Relaxed structures: GaAs0.375Sb0.625/GaAs0.8125Sb0.1875 on InP(001)

Each layer is strained to the substrate's lattice, and an alloy is one quasirandom cell.

A superlattice of the two layers (As31Ga48Sb17), relaxed in r2SCAN:
96
Lattice="8.3226 0 0 0 8.3226 0 0 0 34.7532" pbc="T T T"
Ga 0.102 0.005 0.773
Ga 4.063 0.122 0.78
Ga 4.063 4.04 0.78
Ga 0.102 4.157 0.773
Sb 6.236 4.125 2.25
As 2.089 0.034 2.256
Sb 6.236 0.036 2.25
As 2.089 4.128 2.256
Ga 2.15 6.242 3.612
Ga 2.073 2.081 3.708
Ga 6.137 6.242 3.757
Ga 6.26 2.081 3.862
As 4.136 2.081 5.149
As 4.116 6.242 5.139
As 0.032 2.081 5.182
Sb 0.014 6.242 5.187
Ga 4.144 0.002 6.532
Ga 4.144 4.16 6.532
Ga 0.008 0.114 6.655
Ga 0.008 4.047 6.655
Sb 2.115 0.037 8.177
Sb 6.201 0.035 8.183
Sb 2.115 4.124 8.177
Sb 6.201 4.126 8.183
Ga 2.081 6.242 9.682
Ga 6.242 6.242 9.733
Ga 2.189 2.081 9.798
Ga 6.124 2.081 9.843
Sb 0.028 2.081 11.3
As 4.123 2.081 11.301
Sb 0.035 6.242 11.298
Sb 4.13 6.242 11.284
Ga 4.074 0.102 12.772
Ga 4.075 4.059 12.773
Ga 0.107 0.002 12.888
Ga 0.107 4.159 12.888
As 2.131 0.03 14.302
Sb 6.212 0.032 14.307
As 2.131 4.132 14.302
Sb 6.212 4.13 14.307
Ga 2.189 6.242 15.66
Ga 2.103 2.081 15.752
Ga 6.104 6.242 15.821
Ga 6.235 2.081 15.919
As 0.041 2.081 17.192
As 4.13 2.081 17.232
Sb 0.024 6.242 17.183
As 4.109 6.242 17.236
Ga 4.135 0.01 18.62
Ga 4.135 4.152 18.62
Ga 0.026 0.105 18.65
Ga 0.026 4.057 18.65
As 2.08 0.033 20.035
As 6.242 0.033 19.985
As 2.08 4.128 20.035
As 6.242 4.128 19.985
Ga 1.999 6.242 21.348
Ga 6.323 6.242 21.315
Ga 6.221 2.081 21.425
Ga 2.102 2.081 21.455
As 8.317 2.081 22.78
Sb 4.168 6.242 22.821
As 8.315 6.242 22.77
As 4.167 2.081 22.865
Ga 8.32 0.005 24.155
Ga 8.32 4.157 24.155
Ga 4.165 0.08 24.309
Ga 4.165 4.081 24.309
As 2.026 0.013 25.606
As 6.298 0.014 25.606
As 2.026 4.148 25.606
As 6.298 4.148 25.606
Ga 1.967 2.081 26.995
Ga 6.357 2.081 26.987
Ga 1.982 6.242 26.981
Ga 6.342 6.242 26.971
As 8.317 6.242 28.45
Sb 4.17 2.081 28.456
As 8.317 2.081 28.456
Sb 4.17 6.242 28.457
Ga 8.317 0.011 29.839
Ga 8.317 4.15 29.839
Ga 4.175 0 30.026
Ga 4.175 4.161 30.026
As 2.029 0.01 31.279
As 6.303 0.007 31.333
As 2.029 4.151 31.279
As 6.303 4.154 31.333
Ga 1.973 6.242 32.615
Ga 2.034 2.081 32.669
Ga 6.289 2.081 32.742
Ga 6.364 6.242 32.699
As 4.12 2.081 34.041
As 0.043 2.081 34.139
As 0.051 6.242 34.141
Sb 4.129 6.242 34.098
